Relaxed structures from a DFT study of interstitial H in amorphous In-Ga-Zn oxide (In:Ga:Zn = 10:1:1)

They can include metastable forms and reference structures, such as a clean host or a free molecule. Learned potentials proposed many of the starting structures, and made any amorphous part.

A periodic cell (Ga6HIn60O105Zn6, charge +1), relaxed in r2SCAN:
178
Lattice="13.2396 0 0 0 13.2396 0 0 0 13.2396" pbc="T T T"
O 12.813 6.119 0.001
O 9.638 10.205 0.067
In 11.775 10.645 0.09
O 11.27 12.677 0.209
O 0.431 3.119 0.346
O 9.562 1.738 0.437
In 6.118 9.7 0.442
Zn 8.863 11.967 0.444
In 8.518 3.598 0.464
O 4.871 7.919 0.459
In 0.827 7.896 0.577
In 2.061 11.421 0.6
O 6.898 11.753 0.708
O 8.086 5.795 0.839
O 3.317 2.891 0.88
O 5.631 1.05 1.03
O 1.741 0.395 1.137
In 6.149 6.287 1.103
O 2.531 6.673 1.158
In 11.14 5.567 1.262
O 3.906 12.159 1.319
O 6.544 3.73 1.377
In 9.339 8.438 1.358
O 2.166 9.472 1.484
O 0.137 11.278 1.571
O 7.318 8.5 1.681
In 3.383 4.827 1.772
O 12.048 1.569 1.92
In 3.624 1.124 2.04
O 9.693 3.957 2.247
In 0.143 0.019 2.424
In 0.171 3.287 2.385
In 3.722 8.194 2.381
O 5.069 9.992 2.354
O 9.05 12.621 2.367
In 6.981 13.19 2.397
In 9.887 1.701 2.546
O 13.219 7.829 2.542
O 10.629 9.691 2.466
O 10.202 6.883 2.66
O 4.901 5.902 2.76
O 12.293 4.881 3.036
Ga 6.472 3.041 3.09
Ga 4.287 11.558 3.098
O 7.79 1.739 3.183
O 1.839 4.597 3.16
In 0.943 9.772 3.209
O 4.794 2.394 3.442
In 8.804 5.458 3.442
Zn 6.529 8.996 3.423
In 9.53 10.98 3.6
O 1.013 1.955 3.727
O 3.292 0.029 3.756
In 11.502 8.222 3.772
In 0.876 6.426 3.944
O 2.227 8.063 4.046
O 2.808 10.733 3.981
O 5.78 12.445 3.958
O 7.649 7.079 4.075
O 4.928 8.155 4.233
O 7.036 4.355 4.302
O 0.134 12.632 4.349
O 10.802 1.584 4.393
O 7.809 10.084 4.39
In 5.719 6.212 4.719
O 12.769 9.758 4.661
In 4.732 1.058 5.061
In 1.854 3.514 5.054
O 12.294 6.725 5.101
O 10.439 11.773 5.234
In 12.769 1.279 5.275
In 11.651 4.724 5.265
O 9.594 4.785 5.312
In 2.018 12.316 5.274
O 10.301 8.792 5.425
In 3.443 9.201 5.419
In 9.791 0.432 5.76
O 13.052 3.317 5.785
O 1.569 5.489 5.771
In 8.366 8.117 5.789
In 6.944 11.287 5.928
O 7.852 13.086 5.973
O 3.22 2.44 6.146
In 8 3.591 6.08
O 4.558 5.062 6.088
O 6.208 2.21 6.282
O 5.111 10.336 6.258
In 11.501 10.361 6.276
O 3.721 13.101 6.431
O 6.514 7.171 6.473
O 0.914 0.329 6.709
O 2.395 10.686 6.684
Zn 11.559 7.431 6.851
O 11.535 0.63 6.978
O 9.08 2.07 7.009
In 3.035 6.126 7.038
O 7.679 9.671 7.138
O 3.721 8.017 7.159
In 4.808 3.373 7.358
O 11.559 5.478 7.471
O 12.609 9.001 7.478
O 9.57 7.413 7.584
In 5.682 8.793 7.656
In 7.32 0.864 7.783
In 4.169 11.566 7.782
In 2.5 1.052 7.859
Zn 1.183 9.861 7.877
O 7.74 4.649 7.95
Zn 6.432 6.073 8.03
O 6.282 12.271 8.088
Ga 12.871 13.143 8.13
O 10.488 10.684 8.306
In 9.637 5.515 8.497
In 10.582 1.92 8.601
In 13.14 4.758 8.572
O 12.646 2.78 8.739
In 8.944 9.116 8.74
O 0.098 11.386 8.704
O 3.43 2.634 8.843
O 1.877 5.593 8.787
O 5.001 4.97 8.887
O 6.993 7.807 9.04
O 6.226 2.151 9.055
O 4.885 10.103 9.246
O 3.594 12.984 9.206
O 0.957 0.629 9.356
O 8.848 0.6 9.351
O 2.081 9.215 9.443
O 9.847 3.63 9.538
In 12.063 9.669 9.502
O 11.613 0.305 9.575
O 12.903 7.784 9.995
In 6.357 11.401 10.045
In 10.105 12.091 9.966
In 6.619 3.906 10.113
O 8.283 10.671 10.128
In 4.605 1.255 10.22
In 3.187 4.291 10.151
In 1.667 7.36 10.248
Ga 13.219 1.944 10.341
O 10.282 8.782 10.42
O 10.069 6.056 10.518
O 12.531 5.113 10.591
In 0.541 12.185 10.721
In 6.166 7.506 10.868
O 4.187 7.598 10.925
O 1.5 3.043 10.996
Ga 10.855 4.252 10.989
In 3.413 9.748 10.968
O 6.256 0.001 11.109
O 4.777 3.273 11.141
O 7.056 5.634 11.117
O 11.927 11.137 11.101
In 8.137 1.041 11.312
O 11.715 2.607 11.362
O 2.329 5.667 11.528
In 11.638 7.338 11.55
Zn 8.976 9.589 11.635
O 2.099 11.289 11.786
O 0.223 0.707 11.913
O 7.393 2.847 11.941
O 9.29 12.702 11.875
O 5.16 10.653 11.967
O 3.771 0.871 12.136
In 8.737 6.329 12.127
In 0.573 4.629 12.17
O 2.171 8.241 12.174
O 7.54 8.331 12.164
Ga 3.518 6.879 12.647
In 1.931 1.732 12.709
O 10.183 4.551 12.732
H 10.594 12.71 12.703
O 12.57 8.882 12.798
In 5.179 12.666 12.904
In 11.708 1.514 13.083
In 5.262 2.976 13.125
O 4.609 5.28 13.226
O 10.279 7.266 13.168

A periodic cell (Ga6HIn60O105Zn6, charge +1), relaxed in HSE06:
178
Lattice="13.2396 0 0 0 13.2396 0 0 0 13.2396" pbc="T T T"
O 9.633 10.237 0.056
In 11.759 10.678 0.06
O 11.205 12.686 0.129
O 0.589 3.195 0.365
Zn 8.811 12.008 0.366
O 9.621 1.779 0.517
In 8.522 3.582 0.464
O 4.856 7.92 0.509
In 6.09 9.695 0.465
In 0.812 7.897 0.577
In 2.032 11.437 0.596
O 6.865 11.731 0.703
O 8.04 5.773 0.778
O 3.388 2.891 0.914
O 5.621 1.018 1.031
O 1.768 0.42 1.149
In 6.137 6.292 1.119
O 2.528 6.68 1.174
In 11.124 5.578 1.25
In 9.322 8.452 1.339
O 3.876 12.14 1.313
O 6.564 3.695 1.399
O 2.125 9.492 1.49
O 0.114 11.333 1.545
O 7.312 8.51 1.688
In 3.39 4.833 1.774
O 12.1 1.588 1.883
In 3.653 1.124 2.049
O 9.665 3.991 2.26
O 9.01 12.598 2.331
In 0.179 0.059 2.433
In 0.188 3.307 2.361
In 3.689 8.23 2.373
O 5.049 10 2.369
In 6.981 13.204 2.385
O 13.208 7.841 2.537
O 10.558 9.675 2.499
In 9.906 1.755 2.572
O 10.184 6.884 2.64
O 4.94 5.833 2.773
O 12.291 4.878 3
Ga 6.506 3.04 3.115
Ga 4.273 11.574 3.091
O 7.813 1.73 3.193
O 1.846 4.616 3.162
In 0.921 9.78 3.212
Zn 6.518 9.014 3.43
O 4.85 2.354 3.481
In 8.818 5.464 3.476
In 9.478 11.004 3.576
O 0.983 1.987 3.733
O 3.279 0.042 3.756
In 11.475 8.222 3.759
In 0.869 6.444 3.91
O 5.76 12.475 3.921
O 2.21 8.087 4.045
O 2.793 10.749 3.981
O 7.654 7.061 4.111
O 4.907 8.144 4.205
O 0.162 12.656 4.347
O 10.82 1.499 4.378
O 7.049 4.335 4.361
O 7.8 10.084 4.416
O 12.723 9.775 4.624
In 5.71 6.223 4.719
In 1.81 3.531 5.042
In 4.749 1.029 5.063
O 12.293 6.733 5.067
O 10.374 11.726 5.249
In 12.775 1.276 5.284
O 9.632 4.766 5.302
In 11.677 4.75 5.256
In 2.024 12.331 5.281
In 3.452 9.231 5.394
O 10.313 8.719 5.47
O 1.496 5.501 5.745
In 9.795 0.404 5.768
O 13.023 3.312 5.783
In 8.361 8.092 5.819
O 4.448 5.133 6.037
In 6.983 11.267 5.983
O 7.84 13.088 5.956
O 3.168 2.462 6.132
In 8.037 3.607 6.11
O 5.13 10.335 6.255
In 11.475 10.336 6.261
O 6.171 2.223 6.419
O 3.728 13.116 6.426
O 6.492 7.156 6.485
O 0.928 0.342 6.722
O 2.409 10.705 6.684
Zn 11.55 7.444 6.833
O 11.546 0.604 6.976
O 9.097 2.061 6.978
In 2.932 6.198 6.981
O 3.696 8.039 7.116
In 4.712 3.464 7.245
O 7.682 9.642 7.152
O 11.582 5.5 7.473
O 12.608 9.026 7.475
O 9.543 7.404 7.625
In 5.654 8.779 7.647
In 7.325 0.855 7.765
In 4.188 11.573 7.765
In 2.521 1.054 7.865
O 7.81 4.661 7.939
Zn 1.208 9.88 7.905
Zn 6.504 6.074 8.068
O 6.302 12.252 8.08
Ga 12.897 13.15 8.146
O 10.486 10.688 8.321
In 9.681 5.511 8.524
In 10.61 1.908 8.572
In 13.14 4.738 8.565
O 12.672 2.767 8.742
O 0.113 11.392 8.733
O 3.544 2.599 8.825
O 1.882 5.566 8.753
In 8.951 9.124 8.75
O 5.066 4.893 8.86
O 6.944 7.829 9.043
O 8.919 0.534 9.233
O 4.865 10.103 9.227
O 3.623 12.993 9.176
O 0.987 0.629 9.366
O 6.513 1.966 9.389
O 2.115 9.153 9.438
O 9.928 3.617 9.534
In 12.052 9.682 9.493
O 11.647 0.328 9.591
O 12.902 7.828 10.037
In 6.346 11.342 10.033
In 10.117 12.112 9.977
In 3.189 4.253 10.134
O 8.272 10.654 10.134
In 4.618 1.219 10.244
In 6.573 3.893 10.155
In 1.641 7.337 10.264
Ga 0.002 1.942 10.352
O 10.284 8.784 10.417
O 10.099 6.049 10.536
O 12.567 5.121 10.565
In 0.533 12.201 10.735
In 6.175 7.504 10.881
O 1.532 3.037 10.982
Ga 10.893 4.262 11.002
O 7.097 5.646 11.029
O 4.211 7.609 10.975
In 3.396 9.721 10.982
In 7.971 1.06 11.061
O 11.918 11.148 11.089
O 6.193 13.124 11.119
O 4.759 3.255 11.165
O 11.814 2.669 11.431
O 2.342 5.658 11.489
In 11.628 7.374 11.572
Zn 8.971 9.571 11.638
O 2.063 11.26 11.79
O 9.21 12.82 11.812
O 0.241 0.713 11.928
O 7.382 2.822 11.991
O 5.12 10.599 11.988
O 3.761 0.846 12.136
In 0.582 4.635 12.148
In 8.739 6.308 12.115
O 2.154 8.209 12.181
O 7.547 8.305 12.167
H 10.524 12.737 12.638
In 1.952 1.746 12.722
O 10.184 4.554 12.737
Ga 3.519 6.873 12.659
O 12.544 8.899 12.843
In 5.154 12.629 12.916
In 11.669 1.492 13.077
In 5.298 2.957 13.146
O 4.61 5.297 13.232
O 12.796 6.127 13.212
O 10.253 7.275 13.163

A periodic cell (Ga6HIn60O105Zn6, charge -1), relaxed in r2SCAN:
178
Lattice="13.2396 0 0 0 13.2396 0 0 0 13.2396" pbc="T T T"
O 9.677 10.341 0.028
In 11.773 10.707 0.216
O 4.922 7.874 0.429
O 1.056 3.589 0.512
In 8.454 3.634 0.508
In 0.801 7.981 0.536
In 6.183 9.7 0.48
Zn 9.059 12.197 0.491
O 9.405 1.751 0.628
In 2.114 11.485 0.739
O 7.037 11.713 0.74
O 11.37 12.65 0.79
O 7.999 5.849 0.91
O 6.028 1.018 0.97
O 3.454 2.746 1.028
In 5.978 6.053 1.018
O 2.428 6.708 1.055
O 1.552 0.406 1.205
In 11.126 5.636 1.26
In 9.39 8.57 1.34
O 6.426 3.781 1.406
O 2.212 9.455 1.476
O 3.894 12.322 1.45
In 3.151 4.786 1.575
O 0.216 11.153 1.665
O 12.043 1.839 1.766
O 7.429 8.672 1.757
O 9.663 4.074 2.249
In 12.932 13.161 2.194
In 3.738 8.144 2.346
O 5.041 10.013 2.342
In 0.185 3.338 2.384
O 10.71 9.793 2.433
In 3.057 1.321 2.494
O 13.161 7.89 2.491
O 9.078 12.612 2.525
In 7.071 13.206 2.479
In 9.916 1.888 2.629
O 10.184 6.968 2.635
O 4.708 5.93 2.694
O 12.301 4.97 2.994
Ga 6.404 3.039 3.117
Ga 4.316 11.59 3.146
O 1.847 4.709 3.172
In 0.959 9.761 3.231
O 7.802 1.832 3.322
In 8.721 5.565 3.403
Zn 6.51 9.007 3.441
O 1.361 2.113 3.623
O 4.791 2.311 3.561
In 9.505 10.903 3.724
In 0.83 6.456 3.843
In 11.476 8.287 3.8
O 2.199 8.067 4.022
O 2.801 10.726 3.994
O 5.812 12.456 4.029
O 3.335 13.203 3.954
O 7.56 7.118 4.112
O 4.893 8.174 4.229
O 0.171 12.819 4.185
O 6.934 4.407 4.312
O 10.857 1.556 4.398
O 7.691 10.154 4.439
In 5.573 6.211 4.709
O 12.794 9.758 4.744
In 1.942 3.654 5.075
O 12.289 6.817 5.113
In 4.805 1.008 5.19
O 9.586 4.793 5.216
O 10.089 9.046 5.198
In 12.819 1.276 5.258
In 11.649 4.795 5.266
O 10.507 11.806 5.283
In 1.976 12.3 5.29
In 3.409 9.187 5.426
O 13.053 3.303 5.575
O 1.347 5.56 5.712
In 9.793 0.433 5.764
In 8.317 8.101 5.838
In 7.983 3.621 6.036
O 4.23 5.134 5.975
In 6.877 11.312 5.987
O 7.834 13.103 6.013
O 3.157 2.393 6.165
O 5.06 10.315 6.319
In 11.413 10.276 6.332
O 6.154 2.289 6.477
O 6.427 7.122 6.495
O 3.751 13.078 6.555
O 0.919 0.3 6.725
O 2.351 10.697 6.684
O 11.558 0.685 7.009
O 9.087 2.101 6.953
Zn 12.599 7.229 7.02
In 2.703 6.198 7.121
O 3.651 8.005 7.171
O 7.614 9.679 7.191
In 4.588 3.534 7.284
O 11.652 5.419 7.444
O 9.456 7.463 7.565
O 12.616 9.08 7.598
In 5.624 8.729 7.679
In 7.325 0.901 7.805
In 2.547 1.008 7.918
O 7.871 4.69 7.859
Zn 1.148 9.981 7.934
In 4.128 11.499 7.868
Zn 6.548 6.058 8.083
O 6.245 12.313 8.153
Ga 12.88 13.212 8.18
O 2.244 4.483 8.317
O 0.886 6.751 8.291
In 9.728 5.548 8.391
O 10.472 10.738 8.368
In 0.106 4.714 8.54
In 10.586 1.952 8.551
O 12.6 2.821 8.848
In 8.915 9.136 8.756
O 0.053 11.465 8.808
O 3.776 2.36 8.89
O 5.166 4.874 8.896
O 6.966 7.796 9.092
O 8.95 0.524 9.235
O 4.938 10.048 9.301
O 0.987 0.687 9.38
O 3.527 12.808 9.368
O 6.622 1.965 9.504
O 2.101 9.445 9.497
O 9.827 3.595 9.564
In 11.998 9.788 9.593
O 11.668 0.419 9.666
In 6.374 11.36 10.078
In 10.152 12.187 10.075
In 3.189 4.098 10.153
In 1.585 7.545 10.15
O 8.346 10.765 10.204
In 4.684 1.083 10.3
In 6.553 3.925 10.259
Ga 13.154 1.925 10.426
O 10.246 8.755 10.4
O 9.914 6.02 10.481
O 12.444 5.2 10.555
O 12.955 8.279 10.625
In 0.622 12.223 10.778
In 6.124 7.581 10.927
O 4.147 7.686 10.914
Ga 10.803 4.213 11.004
In 8.021 1.129 11.086
O 1.478 3.008 11.057
In 3.418 9.833 11.052
O 4.763 3.201 11.228
O 2.232 5.741 11.216
O 6.289 13.121 11.216
O 6.924 5.683 11.298
O 11.941 11.218 11.261
In 11.501 7.136 11.377
O 11.794 2.717 11.609
Zn 9.009 9.611 11.658
O 2.087 11.316 11.924
O 9.535 13.152 11.927
O 0.181 0.707 11.972
O 7.413 2.896 12.024
O 5.153 10.654 12.049
In 0.56 4.709 12.106
O 3.832 0.865 12.246
In 8.665 6.379 12.193
O 2.118 8.29 12.153
O 7.551 8.395 12.178
Ga 3.45 6.913 12.566
O 10.107 4.644 12.736
In 1.932 1.747 12.807
In 11.247 1.167 12.906
O 4.377 5.272 13.097
O 12.744 6.259 13.146
O 10.28 7.389 13.103
In 5.265 12.647 13.081
In 5.277 2.685 13.187
H 12.577 9.098 13.196

A periodic cell (Ga6HIn60O105Zn6, charge -1), relaxed in HSE06:
178
Lattice="13.2396 0 0 0 13.2396 0 0 0 13.2396" pbc="T T T"
O 9.702 10.323 0.023
In 11.782 10.728 0.18
O 1.01 3.553 0.484
In 8.443 3.64 0.497
O 4.92 7.884 0.494
In 6.164 9.701 0.494
Zn 9.022 12.148 0.48
In 0.808 7.975 0.56
O 9.411 1.775 0.652
In 2.099 11.483 0.725
O 7.003 11.7 0.707
O 11.406 12.661 0.771
O 6.009 0.996 0.948
O 7.978 5.835 0.852
O 3.446 2.777 1.036
In 5.985 6.066 1.044
O 2.447 6.717 1.087
O 1.561 0.416 1.2
In 11.12 5.634 1.254
In 9.394 8.559 1.337
O 6.431 3.761 1.402
O 3.878 12.29 1.423
O 2.199 9.463 1.483
In 3.202 4.81 1.62
O 0.22 11.166 1.665
O 12.039 1.842 1.788
O 7.442 8.697 1.755
O 9.636 4.093 2.242
In 12.946 13.175 2.181
In 0.188 3.348 2.366
In 3.732 8.186 2.359
O 5.043 10.024 2.36
In 3.048 1.347 2.49
O 13.173 7.892 2.503
O 10.671 9.766 2.463
O 9.031 12.54 2.496
In 7.066 13.212 2.456
In 9.923 1.946 2.641
O 10.186 6.955 2.628
O 4.755 5.887 2.724
O 12.292 4.96 2.966
Ga 6.424 3.042 3.121
Ga 4.309 11.609 3.133
O 1.843 4.729 3.162
In 0.953 9.773 3.233
O 7.811 1.82 3.293
In 8.754 5.56 3.447
Zn 6.514 9.016 3.443
O 1.38 2.146 3.59
O 4.811 2.307 3.554
In 9.486 10.89 3.726
In 0.857 6.473 3.846
In 11.476 8.278 3.798
O 3.33 13.217 3.932
O 2.201 8.093 4.026
O 2.799 10.741 3.999
O 5.805 12.48 3.997
O 7.58 7.096 4.137
O 4.89 8.165 4.218
O 0.187 12.856 4.172
O 6.969 4.388 4.33
O 10.831 1.497 4.391
O 7.696 10.136 4.476
In 5.591 6.218 4.727
O 12.776 9.764 4.722
In 1.922 3.645 5.06
O 12.321 6.816 5.104
In 4.81 1.009 5.17
O 9.634 4.743 5.202
O 10.1 8.997 5.221
In 12.789 1.266 5.263
In 11.682 4.812 5.27
O 10.47 11.77 5.303
In 1.984 12.319 5.283
In 3.42 9.203 5.422
O 13.044 3.29 5.525
O 1.38 5.554 5.697
In 9.788 0.406 5.78
In 8.312 8.106 5.86
In 8.012 3.61 6.042
O 4.274 5.153 6.014
In 6.899 11.297 6.019
O 7.837 13.086 6.039
O 3.152 2.421 6.161
In 11.404 10.248 6.321
O 5.071 10.323 6.322
O 6.154 2.274 6.48
O 6.425 7.149 6.498
O 3.748 13.102 6.534
O 0.918 0.305 6.717
O 2.363 10.716 6.682
O 11.558 0.683 7.003
O 9.085 2.078 6.96
Zn 12.627 7.238 7.025
In 2.712 6.189 7.121
O 3.647 8.001 7.145
O 7.615 9.679 7.214
In 4.601 3.524 7.278
O 11.672 5.433 7.447
O 9.434 7.466 7.592
O 12.622 9.1 7.594
In 5.606 8.735 7.682
In 7.318 0.903 7.812
O 7.917 4.724 7.803
In 4.143 11.528 7.846
In 2.542 1.02 7.905
Zn 1.173 9.998 7.953
Zn 6.567 6.053 8.073
O 6.248 12.316 8.156
Ga 12.883 13.211 8.178
O 2.231 4.501 8.335
O 0.897 6.748 8.299
In 9.75 5.558 8.397
O 10.47 10.738 8.382
In 10.586 1.951 8.559
In 0.102 4.724 8.572
In 8.919 9.145 8.764
O 0.061 11.468 8.821
O 3.765 2.367 8.887
O 12.6 2.83 8.851
O 5.193 4.847 8.885
O 6.927 7.806 9.083
O 8.935 0.537 9.254
O 4.923 10.075 9.286
O 3.527 12.837 9.329
O 0.979 0.695 9.367
O 6.6 1.957 9.512
O 9.867 3.622 9.533
O 2.114 9.407 9.508
O 11.652 0.405 9.64
In 11.991 9.793 9.589
In 3.17 4.083 10.148
In 6.368 11.354 10.068
In 10.139 12.197 10.075
In 1.564 7.537 10.169
O 8.332 10.764 10.211
In 4.661 1.085 10.298
In 6.511 3.902 10.287
Ga 13.154 1.931 10.425
O 10.243 8.759 10.397
O 9.946 6.022 10.487
O 12.462 5.185 10.584
O 12.934 8.272 10.605
In 0.613 12.235 10.775
In 6.137 7.553 10.918
Ga 10.816 4.205 11.006
O 4.176 7.715 10.98
In 7.987 1.105 11.092
O 1.468 3.018 11.059
In 3.414 9.825 11.055
O 2.245 5.742 11.21
O 6.966 5.673 11.229
O 11.938 11.224 11.248
O 6.256 13.107 11.2
O 4.736 3.206 11.251
In 11.503 7.141 11.392
O 11.745 2.664 11.581
Zn 8.999 9.596 11.659
O 2.065 11.306 11.915
O 9.505 13.146 11.932
O 0.198 0.71 11.953
O 7.406 2.874 12.023
In 0.592 4.735 12.121
O 5.13 10.64 12.054
O 3.816 0.873 12.24
In 8.674 6.369 12.173
O 2.101 8.268 12.167
O 7.55 8.367 12.17
Ga 3.462 6.933 12.6
O 10.115 4.636 12.736
In 1.918 1.75 12.801
In 11.212 1.173 12.922
O 4.391 5.305 13.124
O 10.275 7.378 13.103
In 5.24 12.635 13.066
In 5.263 2.671 13.203
O 12.751 6.269 13.153
H 12.579 9.114 13.21

A periodic cell (Ga6HIn60O105Zn6, charge -1), relaxed in r2SCAN:
178
Lattice="13.2396 0 0 0 13.2396 0 0 0 13.2396" pbc="T T T"
O 9.778 10.332 0.063
O 0.888 3.349 0.423
O 5.064 7.887 0.377
Zn 9.184 12.213 0.415
In 8.476 3.391 0.455
In 6.332 9.806 0.506
O 9.423 1.551 0.589
In 0.833 7.926 0.571
In 2.147 11.418 0.631
O 7.082 11.876 0.553
O 11.428 12.571 0.645
O 5.946 1.14 0.863
In 6.059 6.011 0.907
O 1.58 0.342 1.139
O 3.375 2.826 1.062
O 2.532 6.744 1.098
O 8.067 6.305 1.232
O 6.524 3.826 1.285
In 11.148 5.535 1.269
O 3.933 12.271 1.306
In 9.431 8.453 1.361
O 2.301 9.444 1.459
O 0.243 11.052 1.533
O 12.04 1.725 1.734
In 3.232 4.854 1.739
O 7.787 9.441 2.014
O 9.619 4 2.134
In 12.945 13.045 2.097
In 7.099 0.055 2.264
In 0.186 3.256 2.34
In 3.846 8.163 2.316
O 5.123 10.001 2.296
In 3.051 1.332 2.441
O 10.694 9.706 2.531
O 9.094 12.659 2.452
In 9.971 1.836 2.584
O 0.052 7.853 2.564
O 4.819 5.974 2.675
O 10.315 6.911 2.671
Ga 6.418 3.079 3.013
O 12.22 4.77 2.961
Ga 4.369 11.594 3.019
O 7.813 1.862 3.221
O 1.787 4.768 3.212
In 1.04 9.755 3.194
In 8.714 5.611 3.264
O 4.83 2.326 3.505
Zn 6.594 9.059 3.512
In 9.288 10.86 3.482
O 1.388 2.107 3.608
In 11.559 8.264 3.79
O 5.894 12.467 3.8
O 3.404 13.194 3.848
O 2.895 10.735 3.95
In 0.967 6.541 4.072
O 7.631 7.182 4.141
O 2.324 8.108 4.056
O 0.22 12.784 4.093
O 6.983 4.434 4.173
O 4.984 8.206 4.217
O 10.874 1.519 4.37
In 5.71 6.249 4.673
O 12.867 9.796 4.695
O 7.812 10.016 4.71
In 5.02 0.873 5.01
O 9.629 4.744 5.01
In 1.924 3.665 5.061
In 11.655 4.725 5.109
O 12.34 6.715 5.079
In 12.859 1.253 5.163
O 10.306 11.64 5.178
In 2.052 12.305 5.212
In 3.531 9.234 5.423
O 10.362 8.657 5.525
O 13.071 3.288 5.556
In 9.805 0.335 5.677
In 8.088 3.553 5.803
O 4.379 5.041 5.767
O 1.54 5.557 5.92
In 8.343 8.104 5.914
O 7.795 13.118 5.937
O 3.119 2.474 6.198
In 11.48 10.341 6.25
In 7.059 11.248 6.226
O 6.217 2.223 6.333
O 5.173 10.315 6.364
O 3.848 13.138 6.441
O 0.972 0.297 6.613
O 6.431 7.155 6.57
O 2.433 10.728 6.663
Zn 11.516 7.419 6.831
O 11.591 0.572 6.888
O 9.143 2.061 6.85
In 4.741 3.469 7.143
In 3.131 6.11 7.131
O 3.666 8.06 7.194
O 11.478 5.449 7.407
O 7.661 9.601 7.381
O 7.844 4.742 7.46
O 12.627 9.006 7.466
In 7.356 0.939 7.747
O 9.535 7.411 7.689
In 2.57 1.077 7.802
In 5.634 8.716 7.804
Zn 1.208 9.858 7.817
In 4.196 11.584 7.802
Zn 6.501 5.99 8.123
O 6.343 12.29 8.149
Ga 12.933 13.158 8.063
O 10.529 10.677 8.349
In 10.62 1.937 8.442
In 9.557 5.447 8.465
In 13.063 4.859 8.577
O 4.654 5.14 8.553
O 12.612 2.856 8.729
O 0.146 11.418 8.665
O 3.625 2.595 8.823
O 1.786 5.605 8.805
In 8.977 9.08 8.89
O 8.97 0.514 9.138
O 3.6 12.992 9.224
O 1.004 0.694 9.259
O 6.943 7.771 9.265
O 4.863 10.119 9.29
O 6.57 2.077 9.373
O 11.706 0.416 9.53
O 9.805 3.553 9.516
O 2.026 9.297 9.476
In 12.127 9.665 9.499
H 7.368 5.336 9.601
O 12.887 7.726 9.924
In 10.23 12.146 9.962
In 3.136 4.275 10.077
In 6.379 11.335 10.108
In 4.686 1.267 10.189
In 1.668 7.394 10.209
O 8.366 10.764 10.221
Ga 13.157 1.925 10.307
In 6.659 3.997 10.413
O 9.889 6.016 10.541
O 10.349 8.797 10.489
O 12.387 5.134 10.606
In 0.688 12.206 10.637
O 1.468 3.025 10.937
O 4.196 7.579 10.893
In 8.051 1.061 10.975
Ga 10.745 4.207 10.997
In 3.434 9.752 11.007
O 4.796 3.375 11.117
O 12.035 11.193 11.064
O 6.247 13.188 11.09
In 6.176 7.614 11.166
O 11.743 2.655 11.497
O 2.27 5.687 11.454
In 11.634 7.262 11.504
Zn 9.069 9.674 11.704
O 0.198 0.674 11.843
O 2.182 11.344 11.797
O 9.604 13.12 11.791
O 7.464 2.801 11.946
O 6.774 5.728 11.967
O 5.21 10.646 11.998
In 0.532 4.612 12.11
O 2.177 8.27 12.14
O 3.843 1.034 12.15
In 8.72 6.307 12.316
O 7.622 8.517 12.349
Ga 3.475 6.859 12.595
In 1.888 1.7 12.726
O 10.002 4.527 12.728
O 12.6 8.837 12.7
In 11.302 1.11 12.814
In 5.253 12.732 12.953
In 5.13 2.831 13.137
O 4.356 5.176 13.19
O 12.788 6.093 13.223
O 10.325 7.252 13.166
In 11.865 10.64 13.235
